Relaxed structures from a DFT study of these cases:
- a 2-atom Al cluster on Ru(0001), with a full layer of H in fcc hollows
- a single Al adatom on Ru(0001), with a full layer of H in fcc hollows
- a 3-atom Al cluster on Ru(0001), with a full layer of H in fcc hollows
- a 4-atom Al cluster on Ru(0001), with a full layer of H in fcc hollows
- a 5-atom Al cluster on Ru(0001), with a full layer of H in fcc hollows
- a 6-atom Al cluster on Ru(0001), with a full layer of H in fcc hollows

They can include metastable forms and reference structures, such as a clean host or a free molecule. Learned potentials proposed many of the starting structures, and made any amorphous part.

A slab (AlH16Ru64, net moment 0.1 μB), relaxed in r2SCAN+rVV10 with the first 32 atoms held:
81
Lattice="10.788 0 0 -5.394 9.3427 0 0 0 25.9" pbc="T T F"
Ru -0.002 1.559 2
Ru 2.695 1.559 2
Ru 5.392 1.559 2
Ru 8.089 1.559 2
Ru -1.35 3.894 2
Ru 1.347 3.894 2
Ru 4.044 3.894 2
Ru 6.741 3.894 2
Ru -2.699 6.23 2
Ru -0.002 6.23 2
Ru 2.695 6.23 2
Ru 5.392 6.23 2
Ru -4.047 8.566 2
Ru -1.35 8.566 2
Ru 1.347 8.566 2
Ru 4.044 8.566 2
Ru 1.347 0.78 4.126
Ru 4.044 0.78 4.126
Ru 6.741 0.78 4.126
Ru 9.438 0.78 4.126
Ru -0.002 3.116 4.126
Ru 2.695 3.116 4.126
Ru 5.392 3.116 4.126
Ru 8.089 3.116 4.126
Ru -1.35 5.452 4.126
Ru 1.347 5.452 4.126
Ru 4.044 5.452 4.126
Ru 6.741 5.452 4.126
Ru -2.699 7.787 4.126
Ru -0.002 7.787 4.126
Ru 2.695 7.787 4.126
Ru 5.392 7.787 4.126
Ru 0 1.557 6.23
Ru 2.692 1.556 6.23
Ru 5.393 1.56 6.22
Ru 8.086 1.56 6.22
Ru -1.349 3.897 6.235
Ru 1.345 3.892 6.232
Ru 4.039 3.897 6.235
Ru 6.74 3.893 6.22
Ru -2.702 6.235 6.23
Ru -0.005 6.232 6.232
Ru 2.697 6.232 6.232
Ru 5.393 6.234 6.23
Ru -4.049 8.567 6.225
Ru -1.356 8.566 6.23
Ru 1.345 8.563 6.235
Ru 4.046 8.565 6.23
Ru 4.072 0.798 8.326
Ru 6.739 0.785 8.338
Ru 9.406 0.798 8.324
Ru -0.001 3.124 8.344
Ru 2.692 3.124 8.344
Ru 5.394 3.115 8.337
Ru 8.085 3.115 8.338
Ru 6.74 5.418 8.326
Ru -1.344 5.451 8.344
Ru 1.346 5.452 8.333
Ru 4.035 5.451 8.344
Ru 0.002 7.782 8.344
Ru 2.689 7.783 8.344
Ru 1.345 0.826 8.392
Ru -2.661 7.765 8.391
Ru 5.352 7.766 8.392
H 5.399 0.011 9.376
H 8.08 0.011 9.375
H 2.779 0.053 9.377
H 10.699 0.052 9.376
H 1.345 2.333 9.418
H 4.054 2.34 9.375
H 6.739 2.338 9.375
H 9.425 2.34 9.375
H -0.009 4.671 9.38
H 2.7 4.67 9.38
H 5.395 4.663 9.375
H 8.085 4.663 9.376
H 6.738 6.91 9.377
H -1.356 7.012 9.418
H 1.345 7.017 9.38
H 4.047 7.012 9.418
Al -4.049 8.566 10.429

A slab (AlH16Ru64, net moment 0.1 μB), relaxed in r2SCAN+rVV10 with the first 32 atoms held:
81
Lattice="10.788 0 0 -5.394 9.3427 0 0 0 25.9" pbc="T T F"
Ru -0.002 1.559 2
Ru 2.695 1.559 2
Ru 5.392 1.559 2
Ru 8.089 1.559 2
Ru -1.35 3.894 2
Ru 1.347 3.894 2
Ru 4.044 3.894 2
Ru 6.741 3.894 2
Ru -2.699 6.23 2
Ru -0.002 6.23 2
Ru 2.695 6.23 2
Ru 5.392 6.23 2
Ru -4.047 8.566 2
Ru -1.35 8.566 2
Ru 1.347 8.566 2
Ru 4.044 8.566 2
Ru 1.347 0.78 4.126
Ru 4.044 0.78 4.126
Ru 6.741 0.78 4.126
Ru 9.438 0.78 4.126
Ru -0.002 3.116 4.126
Ru 2.695 3.116 4.126
Ru 5.392 3.116 4.126
Ru 8.089 3.116 4.126
Ru -1.35 5.452 4.126
Ru 1.347 5.452 4.126
Ru 4.044 5.452 4.126
Ru 6.741 5.452 4.126
Ru -2.699 7.787 4.126
Ru -0.002 7.787 4.126
Ru 2.695 7.787 4.126
Ru 5.392 7.787 4.126
Ru 0.002 1.558 6.23
Ru 2.695 1.559 6.225
Ru 5.388 1.558 6.23
Ru 8.089 1.555 6.235
Ru -1.352 3.896 6.22
Ru 1.349 3.892 6.23
Ru 4.041 3.892 6.23
Ru 6.743 3.896 6.219
Ru -2.699 6.228 6.22
Ru 0.001 6.232 6.236
Ru 2.695 6.227 6.232
Ru 5.389 6.232 6.236
Ru -4.046 8.569 6.231
Ru -1.352 8.569 6.231
Ru 1.344 8.567 6.232
Ru 4.046 8.567 6.232
Ru 6.746 0.775 8.344
Ru 9.433 0.774 8.344
Ru -0.031 3.133 8.326
Ru 5.422 3.133 8.326
Ru 8.089 3.12 8.337
Ru -1.354 5.449 8.337
Ru 6.745 5.449 8.337
Ru 1.349 5.459 8.344
Ru 4.042 5.459 8.344
Ru -2.699 7.753 8.326
Ru 0.006 7.785 8.344
Ru 2.695 7.787 8.335
Ru 5.385 7.785 8.344
Ru 1.308 0.758 8.389
Ru 4.082 0.758 8.389
Ru 2.695 3.16 8.389
H 0.003 0.004 9.416
H 5.388 0.004 9.416
H 8.089 0.009 9.38
H 6.749 2.346 9.376
H 9.429 2.346 9.376
H 1.261 2.387 9.377
H 4.13 2.388 9.377
H -2.699 4.673 9.376
H -0.013 4.676 9.376
H 2.695 4.668 9.416
H 5.404 4.676 9.376
H -1.354 6.997 9.376
H 1.341 7.005 9.38
H 4.05 7.005 9.38
H 6.744 6.997 9.376
H -2.7 9.245 9.377
Al 2.695 1.559 10.434

A slab (AlH16Ru64), relaxed in RPBE with the first 32 atoms held:
81
Lattice="10.788 0 0 -5.394 9.3427 0 0 0 25.9" pbc="T T F"
Ru -0.002 1.559 2
Ru 2.695 1.559 2
Ru 5.392 1.559 2
Ru 8.089 1.559 2
Ru -1.35 3.894 2
Ru 1.347 3.894 2
Ru 4.044 3.894 2
Ru 6.741 3.894 2
Ru -2.699 6.23 2
Ru -0.002 6.23 2
Ru 2.695 6.23 2
Ru 5.392 6.23 2
Ru -4.047 8.566 2
Ru -1.35 8.566 2
Ru 1.347 8.566 2
Ru 4.044 8.566 2
Ru 1.347 0.78 4.126
Ru 4.044 0.78 4.126
Ru 6.741 0.78 4.126
Ru 9.438 0.78 4.126
Ru -0.002 3.116 4.126
Ru 2.695 3.116 4.126
Ru 5.392 3.116 4.126
Ru 8.089 3.116 4.126
Ru -1.35 5.452 4.126
Ru 1.347 5.452 4.126
Ru 4.044 5.452 4.126
Ru 6.741 5.452 4.126
Ru -2.699 7.787 4.126
Ru -0.002 7.787 4.126
Ru 2.695 7.787 4.126
Ru 5.392 7.787 4.126
Ru 0.002 1.555 6.279
Ru 2.692 1.554 6.28
Ru 5.394 1.56 6.268
Ru 8.088 1.56 6.267
Ru -1.348 3.896 6.282
Ru 1.347 3.892 6.279
Ru 4.041 3.896 6.282
Ru 6.741 3.893 6.268
Ru -2.701 6.235 6.28
Ru -0.004 6.231 6.279
Ru 2.698 6.232 6.279
Ru 5.395 6.235 6.28
Ru -4.048 8.566 6.27
Ru -1.356 8.565 6.28
Ru 1.346 8.563 6.282
Ru 4.049 8.565 6.279
Ru 4.061 0.79 8.424
Ru 6.741 0.783 8.431
Ru 9.42 0.79 8.423
Ru 0 3.121 8.437
Ru 2.693 3.121 8.437
Ru 5.394 3.115 8.431
Ru 8.087 3.115 8.431
Ru 6.741 5.432 8.424
Ru -1.345 5.451 8.437
Ru 1.347 5.452 8.429
Ru 4.038 5.451 8.437
Ru 0.002 7.783 8.437
Ru 2.691 7.783 8.437
Ru 1.347 0.813 8.481
Ru -2.671 7.771 8.481
Ru 5.364 7.771 8.482
H 2.773 0.047 9.507
H 5.4 0.012 9.486
H 8.081 0.012 9.486
H 10.708 0.047 9.507
H 1.346 2.333 9.522
H 4.056 2.339 9.486
H 6.74 2.338 9.487
H 9.425 2.339 9.486
H -0.005 4.671 9.491
H 2.699 4.671 9.491
H 5.397 4.661 9.486
H 8.085 4.661 9.486
H 6.741 6.918 9.507
H -1.355 7.011 9.522
H 1.347 7.013 9.491
H 4.047 7.011 9.522
Al -4.047 8.566 10.715

A slab (AlH16Ru64), relaxed in PBEsol with the first 32 atoms held:
81
Lattice="10.788 0 0 -5.394 9.3427 0 0 0 25.9" pbc="T T F"
Ru -0.002 1.559 2
Ru 2.695 1.559 2
Ru 5.392 1.559 2
Ru 8.089 1.559 2
Ru -1.35 3.894 2
Ru 1.347 3.894 2
Ru 4.044 3.894 2
Ru 6.741 3.894 2
Ru -2.699 6.23 2
Ru -0.002 6.23 2
Ru 2.695 6.23 2
Ru 5.392 6.23 2
Ru -4.047 8.566 2
Ru -1.35 8.566 2
Ru 1.347 8.566 2
Ru 4.044 8.566 2
Ru 1.347 0.78 4.126
Ru 4.044 0.78 4.126
Ru 6.741 0.78 4.126
Ru 9.438 0.78 4.126
Ru -0.002 3.116 4.126
Ru 2.695 3.116 4.126
Ru 5.392 3.116 4.126
Ru 8.089 3.116 4.126
Ru -1.35 5.452 4.126
Ru 1.347 5.452 4.126
Ru 4.044 5.452 4.126
Ru 6.741 5.452 4.126
Ru -2.699 7.787 4.126
Ru -0.002 7.787 4.126
Ru 2.695 7.787 4.126
Ru 5.392 7.787 4.126
Ru 0.001 1.554 6.226
Ru 2.693 1.554 6.226
Ru 5.395 1.56 6.209
Ru 8.088 1.56 6.209
Ru -1.347 3.895 6.225
Ru 1.347 3.891 6.224
Ru 4.042 3.895 6.226
Ru 6.741 3.892 6.209
Ru -2.7 6.234 6.226
Ru -0.004 6.231 6.224
Ru 2.699 6.231 6.224
Ru 5.395 6.234 6.226
Ru -4.047 8.565 6.222
Ru -1.354 8.565 6.226
Ru 1.347 8.563 6.226
Ru 4.049 8.566 6.226
Ru 4.07 0.795 8.315
Ru 6.741 0.784 8.32
Ru 9.413 0.795 8.316
Ru 0.002 3.122 8.331
Ru 2.693 3.122 8.331
Ru 5.397 3.113 8.321
Ru 8.086 3.113 8.32
Ru 6.741 5.421 8.315
Ru -1.342 5.45 8.331
Ru 1.347 5.451 8.321
Ru 4.037 5.45 8.331
Ru 0.004 7.781 8.331
Ru 2.692 7.781 8.331
Ru 1.347 0.828 8.374
Ru -2.656 7.763 8.374
Ru 5.351 7.763 8.374
H 5.402 0.01 9.358
H 8.081 0.01 9.358
H 2.797 0.06 9.358
H 10.686 0.06 9.359
H 1.348 2.345 9.404
H 4.056 2.34 9.358
H 6.742 2.337 9.359
H 9.426 2.34 9.358
H -0.005 4.67 9.365
H 2.7 4.67 9.365
H 5.396 4.66 9.358
H 8.087 4.661 9.358
H 6.741 6.891 9.359
H -1.343 7.004 9.404
H 1.347 7.013 9.365
H 4.038 7.004 9.404
Al -4.046 8.566 10.436

A slab (Al2H16Ru64), relaxed in r2SCAN+rVV10 with the first 32 atoms held:
82
Lattice="10.788 0 0 -5.394 9.3427 0 0 0 25.9" pbc="T T F"
Ru -0.002 1.559 2
Ru 2.695 1.559 2
Ru 5.392 1.559 2
Ru 8.089 1.559 2
Ru -1.35 3.894 2
Ru 1.347 3.894 2
Ru 4.044 3.894 2
Ru 6.741 3.894 2
Ru -2.699 6.23 2
Ru -0.002 6.23 2
Ru 2.695 6.23 2
Ru 5.392 6.23 2
Ru -4.047 8.566 2
Ru -1.35 8.566 2
Ru 1.347 8.566 2
Ru 4.044 8.566 2
Ru 1.347 0.78 4.126
Ru 4.044 0.78 4.126
Ru 6.741 0.78 4.126
Ru 9.438 0.78 4.126
Ru -0.002 3.116 4.126
Ru 2.695 3.116 4.126
Ru 5.392 3.116 4.126
Ru 8.089 3.116 4.126
Ru -1.35 5.452 4.126
Ru 1.347 5.452 4.126
Ru 4.044 5.452 4.126
Ru 6.741 5.452 4.126
Ru -2.699 7.787 4.126
Ru -0.002 7.787 4.126
Ru 2.695 7.787 4.126
Ru 5.392 7.787 4.126
Ru -0.002 1.554 6.224
Ru 2.693 1.552 6.22
Ru 5.392 1.555 6.241
Ru 8.092 1.552 6.22
Ru -1.354 3.895 6.219
Ru 1.35 3.895 6.219
Ru 4.046 3.892 6.237
Ru 6.739 3.892 6.237
Ru -2.698 6.238 6.239
Ru -0.002 6.22 6.205
Ru 2.695 6.238 6.239
Ru 5.392 6.235 6.234
Ru -4.043 8.565 6.232
Ru -1.351 8.567 6.222
Ru 1.347 8.567 6.222
Ru 4.039 8.565 6.232
Ru 1.316 0.795 8.328
Ru 9.468 0.795 8.328
Ru -0.002 3.117 8.328
Ru 2.686 3.127 8.33
Ru 8.098 3.127 8.33
Ru 5.392 3.154 8.338
Ru -1.35 5.411 8.327
Ru 1.346 5.411 8.326
Ru 4.053 5.45 8.34
Ru 6.731 5.45 8.34
Ru -0.002 7.766 8.306
Ru 5.392 7.776 8.345
Ru 4.054 0.798 8.416
Ru 6.73 0.798 8.416
Ru -2.715 7.773 8.429
Ru 2.711 7.774 8.428
H -0.002 0.011 9.383
H 2.632 0.078 9.406
H 8.152 0.078 9.406
H -1.343 2.336 9.372
H 1.339 2.335 9.372
H 3.975 2.343 9.38
H 6.809 2.343 9.381
H -2.689 4.662 9.376
H -0.002 4.664 9.388
H 2.686 4.663 9.376
H 5.392 4.676 9.395
H -1.396 6.912 9.384
H 1.39 6.912 9.383
H -4.038 7.02 9.416
H 4.034 7.019 9.416
H 5.392 0.826 9.598
Al -1.27 8.579 10.433
Al 1.265 8.578 10.433

A slab (Al2H16Ru64), relaxed in r2SCAN+rVV10 with the first 32 atoms held:
82
Lattice="10.788 0 0 -5.394 9.3427 0 0 0 25.9" pbc="T T F"
Ru -0.002 1.559 2
Ru 2.695 1.559 2
Ru 5.392 1.559 2
Ru 8.089 1.559 2
Ru -1.35 3.894 2
Ru 1.347 3.894 2
Ru 4.044 3.894 2
Ru 6.741 3.894 2
Ru -2.699 6.23 2
Ru -0.002 6.23 2
Ru 2.695 6.23 2
Ru 5.392 6.23 2
Ru -4.047 8.566 2
Ru -1.35 8.566 2
Ru 1.347 8.566 2
Ru 4.044 8.566 2
Ru 1.347 0.78 4.126
Ru 4.044 0.78 4.126
Ru 6.741 0.78 4.126
Ru 9.438 0.78 4.126
Ru -0.002 3.116 4.126
Ru 2.695 3.116 4.126
Ru 5.392 3.116 4.126
Ru 8.089 3.116 4.126
Ru -1.35 5.452 4.126
Ru 1.347 5.452 4.126
Ru 4.044 5.452 4.126
Ru 6.741 5.452 4.126
Ru -2.699 7.787 4.126
Ru -0.002 7.787 4.126
Ru 2.695 7.787 4.126
Ru 5.392 7.787 4.126
Ru 8.09 1.547 6.199
Ru -0.005 1.566 6.238
Ru 2.694 1.565 6.233
Ru 5.39 1.566 6.238
Ru -1.346 3.896 6.221
Ru 1.341 3.894 6.234
Ru 4.049 3.895 6.226
Ru 6.737 3.9 6.218
Ru -2.699 6.225 6.241
Ru -0.002 6.221 6.223
Ru 2.693 6.227 6.228
Ru 5.389 6.224 6.218
Ru -4.047 8.563 6.237
Ru -1.352 8.563 6.238
Ru 1.343 8.566 6.22
Ru 4.046 8.571 6.228
Ru 6.745 0.743 8.326
Ru 1.367 0.77 8.332
Ru 4.034 0.778 8.341
Ru 9.428 0.767 8.346
Ru 2.702 3.104 8.342
Ru 8.077 3.094 8.273
Ru 1.372 5.469 8.332
Ru 4.011 5.465 8.326
Ru -2.7 7.821 8.34
Ru 0.007 7.796 8.332
Ru 2.691 7.789 8.331
Ru 5.386 7.793 8.33
Ru 5.37 3.104 8.427
Ru -1.365 5.46 8.422
Ru 6.748 5.474 8.42
Ru -0.005 3.084 8.456
H 2.697 -0.001 9.396
H 8.094 0.009 9.397
H 6.703 2.241 9.376
H 4.055 2.346 9.419
H 1.377 2.375 9.399
H 0.048 4.747 9.419
H 2.694 4.679 9.381
H 5.327 4.745 9.406
H -1.286 7.008 9.38
H 1.351 7.01 9.378
H 4.038 7.007 9.37
H 6.674 7.019 9.388
H 0.008 9.336 9.373
H 5.366 9.308 9.361
H -0.84 2.063 9.603
H -2.7 5.48 9.604
Al -1.458 3.799 10.388
Al 6.817 3.897 10.429

A slab (Al2H16Ru64), relaxed in r2SCAN+rVV10 with the first 32 atoms held:
82
Lattice="10.788 0 0 -5.394 9.3427 0 0 0 25.9" pbc="T T F"
Ru -0.002 1.559 2
Ru 2.695 1.559 2
Ru 5.392 1.559 2
Ru 8.089 1.559 2
Ru -1.35 3.894 2
Ru 1.347 3.894 2
Ru 4.044 3.894 2
Ru 6.741 3.894 2
Ru -2.699 6.23 2
Ru -0.002 6.23 2
Ru 2.695 6.23 2
Ru 5.392 6.23 2
Ru -4.047 8.566 2
Ru -1.35 8.566 2
Ru 1.347 8.566 2
Ru 4.044 8.566 2
Ru 1.347 0.78 4.126
Ru 4.044 0.78 4.126
Ru 6.741 0.78 4.126
Ru 9.438 0.78 4.126
Ru -0.002 3.116 4.126
Ru 2.695 3.116 4.126
Ru 5.392 3.116 4.126
Ru 8.089 3.116 4.126
Ru -1.35 5.452 4.126
Ru 1.347 5.452 4.126
Ru 4.044 5.452 4.126
Ru 6.741 5.452 4.126
Ru -2.699 7.787 4.126
Ru -0.002 7.787 4.126
Ru 2.695 7.787 4.126
Ru 5.392 7.787 4.126
Ru -0.003 1.561 6.228
Ru 2.694 1.56 6.232
Ru 5.394 1.56 6.232
Ru 8.09 1.56 6.228
Ru -1.351 3.895 6.222
Ru 1.345 3.895 6.228
Ru 4.043 3.891 6.235
Ru 6.743 3.895 6.228
Ru -2.698 6.229 6.229
Ru -0.003 6.228 6.228
Ru 2.695 6.23 6.225
Ru 5.392 6.23 6.225
Ru -4.044 8.568 6.235
Ru -1.35 8.564 6.232
Ru 1.343 8.568 6.235
Ru 4.044 8.566 6.225
Ru 9.437 0.746 8.329
Ru 1.354 0.777 8.343
Ru 4.043 0.781 8.34
Ru 6.733 0.777 8.343
Ru 2.701 3.111 8.343
Ru 5.385 3.111 8.343
Ru 1.376 5.469 8.329
Ru 4.043 5.454 8.339
Ru 6.71 5.469 8.33
Ru -2.698 7.796 8.343
Ru -0.003 7.796 8.343
Ru 2.697 7.787 8.338
Ru 5.39 7.787 8.339
Ru 0.023 3.102 8.379
Ru 8.063 3.102 8.379
Ru -1.351 5.481 8.381
H 2.692 0 9.383
H 5.395 0.001 9.383
H 1.334 2.345 9.405
H 4.043 2.341 9.383
H 6.752 2.345 9.405
H 9.437 2.267 9.392
H 0.059 4.711 9.393
H 2.701 4.68 9.379
H 5.386 4.681 9.38
H 8.025 4.711 9.393
H -1.351 6.994 9.405
H 1.356 7.011 9.379
H 4.044 7.009 9.374
H 6.731 7.01 9.38
H 2.698 9.336 9.379
H 5.389 9.336 9.379
Al -1.351 3.896 10.442
Al -1.414 3.803 13.163

A slab (Al2H16Ru64), relaxed in r2SCAN+rVV10 with the first 32 atoms held:
82
Lattice="10.788 0 0 -5.394 9.3427 0 0 0 25.9" pbc="T T F"
Ru -0.002 1.559 2
Ru 2.695 1.559 2
Ru 5.392 1.559 2
Ru 8.089 1.559 2
Ru -1.35 3.894 2
Ru 1.347 3.894 2
Ru 4.044 3.894 2
Ru 6.741 3.894 2
Ru -2.699 6.23 2
Ru -0.002 6.23 2
Ru 2.695 6.23 2
Ru 5.392 6.23 2
Ru -4.047 8.566 2
Ru -1.35 8.566 2
Ru 1.347 8.566 2
Ru 4.044 8.566 2
Ru 1.347 0.78 4.126
Ru 4.044 0.78 4.126
Ru 6.741 0.78 4.126
Ru 9.438 0.78 4.126
Ru -0.002 3.116 4.126
Ru 2.695 3.116 4.126
Ru 5.392 3.116 4.126
Ru 8.089 3.116 4.126
Ru -1.35 5.452 4.126
Ru 1.347 5.452 4.126
Ru 4.044 5.452 4.126
Ru 6.741 5.452 4.126
Ru -2.699 7.787 4.126
Ru -0.002 7.787 4.126
Ru 2.695 7.787 4.126
Ru 5.392 7.787 4.126
Ru -0.003 1.548 6.238
Ru 2.69 1.545 6.239
Ru 5.397 1.55 6.246
Ru 8.089 1.546 6.234
Ru -1.355 3.894 6.235
Ru 1.344 3.896 6.225
Ru 4.046 3.898 6.205
Ru 6.738 3.895 6.216
Ru -2.701 6.229 6.23
Ru -0.006 6.231 6.237
Ru 5.393 6.217 6.206
Ru -4.042 8.575 6.199
Ru -1.349 8.562 6.221
Ru 1.354 8.57 6.239
Ru 4.026 8.578 6.211
Ru 2.693 6.236 6.25
Ru 5.405 7.778 8.242
Ru 4.051 0.784 8.338
Ru 2.699 3.121 8.327
Ru 5.375 3.115 8.332
Ru 8.08 3.141 8.327
Ru 0.005 3.152 8.326
Ru -1.35 5.449 8.34
Ru 1.33 5.43 8.344
Ru 4.041 5.38 8.312
Ru -0.01 7.787 8.342
Ru 1.351 0.771 8.355
Ru 6.744 0.763 8.366
Ru 6.737 5.456 8.401
Ru -2.718 7.791 8.39
Ru 9.442 0.783 8.506
Ru 2.674 7.795 8.47
H 4.141 6.904 9.236
H 1.404 2.332 9.354
H 4.04 2.335 9.375
H 6.685 2.34 9.353
H -1.366 2.397 9.356
H -0.008 4.678 9.393
H 2.695 4.683 9.388
H 5.448 4.68 9.415
H 8.048 4.671 9.397
H 1.292 6.96 9.362
H -1.371 7.051 9.383
H -2.708 9.292 9.417
H 0.022 9.335 9.402
H 8.115 0.682 9.6
H -0.057 0.762 9.644
H 2.697 7.876 10.225
Al 6.584 7.136 10.336
Al 4.343 8.546 10.422

A slab (Al2H16Ru64), relaxed in RPBE with the first 32 atoms held:
82
Lattice="10.788 0 0 -5.394 9.3427 0 0 0 25.9" pbc="T T F"
Ru -0.002 1.559 2
Ru 2.695 1.559 2
Ru 5.392 1.559 2
Ru 8.089 1.559 2
Ru -1.35 3.894 2
Ru 1.347 3.894 2
Ru 4.044 3.894 2
Ru 6.741 3.894 2
Ru -2.699 6.23 2
Ru -0.002 6.23 2
Ru 2.695 6.23 2
Ru 5.392 6.23 2
Ru -4.047 8.566 2
Ru -1.35 8.566 2
Ru 1.347 8.566 2
Ru 4.044 8.566 2
Ru 1.347 0.78 4.126
Ru 4.044 0.78 4.126
Ru 6.741 0.78 4.126
Ru 9.438 0.78 4.126
Ru -0.002 3.116 4.126
Ru 2.695 3.116 4.126
Ru 5.392 3.116 4.126
Ru 8.089 3.116 4.126
Ru -1.35 5.452 4.126
Ru 1.347 5.452 4.126
Ru 4.044 5.452 4.126
Ru 6.741 5.452 4.126
Ru -2.699 7.787 4.126
Ru -0.002 7.787 4.126
Ru 2.695 7.787 4.126
Ru 5.392 7.787 4.126
Ru -0.002 1.554 6.269
Ru 2.695 1.552 6.265
Ru 5.392 1.55 6.292
Ru 8.09 1.552 6.265
Ru -1.354 3.895 6.265
Ru 1.35 3.895 6.265
Ru 4.046 3.892 6.284
Ru 6.739 3.892 6.284
Ru -2.697 6.239 6.285
Ru -0.002 6.224 6.251
Ru 2.694 6.239 6.285
Ru 5.392 6.234 6.279
Ru -4.042 8.564 6.278
Ru -1.349 8.567 6.271
Ru 1.345 8.567 6.271
Ru 4.038 8.564 6.278
Ru 1.324 0.792 8.415
Ru 9.46 0.792 8.414
Ru -0.002 3.116 8.421
Ru 2.689 3.124 8.42
Ru 5.392 3.15 8.428
Ru 8.096 3.124 8.42
Ru -1.351 5.418 8.416
Ru 1.347 5.418 8.416
Ru 4.052 5.45 8.431
Ru 6.733 5.45 8.431
Ru -0.002 7.768 8.405
Ru 5.392 7.775 8.432
Ru 4.051 0.796 8.527
Ru 6.734 0.796 8.528
Ru -2.713 7.774 8.54
Ru 2.71 7.774 8.54
H -0.002 0.013 9.479
H 2.619 0.086 9.539
H 8.166 0.086 9.54
H -1.342 2.336 9.477
H 1.339 2.336 9.477
H 3.974 2.349 9.5
H 6.811 2.35 9.5
H -2.688 4.662 9.481
H -0.002 4.664 9.489
H 2.685 4.662 9.481
H 5.392 4.679 9.5
H -1.392 6.904 9.517
H 1.387 6.904 9.516
H -4.044 7.015 9.531
H 4.041 7.015 9.532
H 5.392 0.835 9.728
Al -1.286 8.578 10.604
Al 1.282 8.578 10.604

A slab (Al2H16Ru64), relaxed in PBEsol with the first 32 atoms held:
82
Lattice="10.788 0 0 -5.394 9.3427 0 0 0 25.9" pbc="T T F"
Ru -0.002 1.559 2
Ru 2.695 1.559 2
Ru 5.392 1.559 2
Ru 8.089 1.559 2
Ru -1.35 3.894 2
Ru 1.347 3.894 2
Ru 4.044 3.894 2
Ru 6.741 3.894 2
Ru -2.699 6.23 2
Ru -0.002 6.23 2
Ru 2.695 6.23 2
Ru 5.392 6.23 2
Ru -4.047 8.566 2
Ru -1.35 8.566 2
Ru 1.347 8.566 2
Ru 4.044 8.566 2
Ru 1.347 0.78 4.126
Ru 4.044 0.78 4.126
Ru 6.741 0.78 4.126
Ru 9.438 0.78 4.126
Ru -0.002 3.116 4.126
Ru 2.695 3.116 4.126
Ru 5.392 3.116 4.126
Ru 8.089 3.116 4.126
Ru -1.35 5.452 4.126
Ru 1.347 5.452 4.126
Ru 4.044 5.452 4.126
Ru 6.741 5.452 4.126
Ru -2.699 7.787 4.126
Ru -0.002 7.787 4.126
Ru 2.695 7.787 4.126
Ru 5.392 7.787 4.126
Ru -0.002 1.554 6.212
Ru 2.693 1.554 6.212
Ru 5.392 1.555 6.234
Ru 8.092 1.554 6.212
Ru -1.354 3.895 6.21
Ru 1.35 3.895 6.21
Ru 4.046 3.892 6.228
Ru 6.738 3.892 6.228
Ru -2.698 6.238 6.23
Ru -0.002 6.222 6.201
Ru 2.694 6.238 6.23
Ru 5.392 6.234 6.226
Ru -4.043 8.565 6.225
Ru -1.35 8.566 6.219
Ru 1.346 8.566 6.219
Ru 4.039 8.565 6.225
Ru 1.317 0.796 8.313
Ru 9.468 0.796 8.313
Ru -0.002 3.116 8.313
Ru 2.688 3.127 8.317
Ru 8.097 3.127 8.317
Ru 5.392 3.152 8.328
Ru -1.35 5.413 8.313
Ru 1.347 5.413 8.313
Ru 4.053 5.451 8.328
Ru 6.732 5.451 8.328
Ru -0.002 7.764 8.302
Ru 5.392 7.776 8.332
Ru 4.053 0.797 8.396
Ru 6.731 0.797 8.396
Ru -2.714 7.774 8.407
Ru 2.71 7.774 8.407
H -0.002 0.009 9.366
H 2.617 0.082 9.386
H 8.168 0.082 9.386
H -1.345 2.337 9.357
H 1.341 2.337 9.357
H 3.981 2.352 9.367
H 6.804 2.352 9.367
H -2.692 4.664 9.362
H -0.002 4.661 9.368
H 2.688 4.664 9.362
H 5.392 4.679 9.38
H -1.381 6.906 9.369
H 1.377 6.906 9.369
H -4.045 7.014 9.399
H 4.041 7.014 9.399
H 5.393 0.878 9.58
Al -1.273 8.596 10.427
Al 1.27 8.597 10.428

A slab (Al2H16Ru64), relaxed in RPBE with the first 32 atoms held:
82
Lattice="10.788 0 0 -5.394 9.3427 0 0 0 25.9" pbc="T T F"
Ru -0.002 1.559 2
Ru 2.695 1.559 2
Ru 5.392 1.559 2
Ru 8.089 1.559 2
Ru -1.35 3.894 2
Ru 1.347 3.894 2
Ru 4.044 3.894 2
Ru 6.741 3.894 2
Ru -2.699 6.23 2
Ru -0.002 6.23 2
Ru 2.695 6.23 2
Ru 5.392 6.23 2
Ru -4.047 8.566 2
Ru -1.35 8.566 2
Ru 1.347 8.566 2
Ru 4.044 8.566 2
Ru 1.347 0.78 4.126
Ru 4.044 0.78 4.126
Ru 6.741 0.78 4.126
Ru 9.438 0.78 4.126
Ru -0.002 3.116 4.126
Ru 2.695 3.116 4.126
Ru 5.392 3.116 4.126
Ru 8.089 3.116 4.126
Ru -1.35 5.452 4.126
Ru 1.347 5.452 4.126
Ru 4.044 5.452 4.126
Ru 6.741 5.452 4.126
Ru -2.699 7.787 4.126
Ru -0.002 7.787 4.126
Ru 2.695 7.787 4.126
Ru 5.392 7.787 4.126
Ru -0.003 1.562 6.276
Ru 2.694 1.56 6.279
Ru 5.394 1.56 6.279
Ru 8.09 1.562 6.276
Ru -1.35 3.895 6.269
Ru 1.343 3.894 6.275
Ru 4.044 3.891 6.282
Ru 6.744 3.894 6.276
Ru -2.696 6.228 6.276
Ru -0.004 6.228 6.276
Ru 2.695 6.23 6.272
Ru 5.393 6.23 6.272
Ru -4.044 8.568 6.282
Ru -1.35 8.564 6.279
Ru 1.344 8.568 6.282
Ru 4.044 8.567 6.272
Ru 1.354 0.778 8.435
Ru 4.044 0.78 8.432
Ru 6.733 0.778 8.435
Ru 9.438 0.751 8.42
Ru 2.701 3.11 8.435
Ru 5.387 3.111 8.435
Ru 1.372 5.466 8.42
Ru 4.044 5.455 8.431
Ru 6.716 5.466 8.42
Ru -2.697 7.795 8.435
Ru -0.004 7.795 8.435
Ru 2.698 7.786 8.431
Ru 5.389 7.786 8.431
Ru 0.021 3.103 8.486
Ru 8.067 3.103 8.485
Ru -1.35 5.477 8.487
H 2.692 0 9.492
H 5.396 0 9.492
H 1.336 2.344 9.519
H 4.044 2.341 9.492
H 6.751 2.344 9.519
H 9.438 2.257 9.525
H 0.068 4.714 9.527
H 2.702 4.681 9.487
H 5.386 4.681 9.487
H 8.019 4.714 9.526
H -1.35 6.996 9.519
H 1.357 7.01 9.487
H 4.044 7.008 9.488
H 6.731 7.01 9.487
H 2.699 9.335 9.487
H 5.389 9.335 9.487
Al -1.35 3.895 10.604
Al -1.398 3.825 13.358
